Relaxed crystal structures

MnTaF6 (P-1), relaxed in r2SCAN+U:
{"group": "P-1", "cell": {"a": 5.14, "b": 5.275, "c": 5.486, "alpha": 65.98, "beta": 66.97, "gamma": 64.49}, "sites": [["Mn", "1a", 0, 0, 0], ["Ta", "1h", 0.5, 0.5, 0.5], ["F", "2i", 0.1575, 0.3598, 0.7465], ["F", "2i", 0.269, 0.8639, 0.2677], ["F", "2i", 0.3555, 0.7421, 0.7534]]}

MnPF6 (R-3), relaxed in r2SCAN+U:
{"group": "R-3", "cell": {"a": 5.277, "c": 14.496}, "sites": [["Mn", "3a", 0, 0, 0], ["P", "3b", 0, 0, 0.5], ["F", "18f", 0.1218, 0.3896, 0.2312]]}
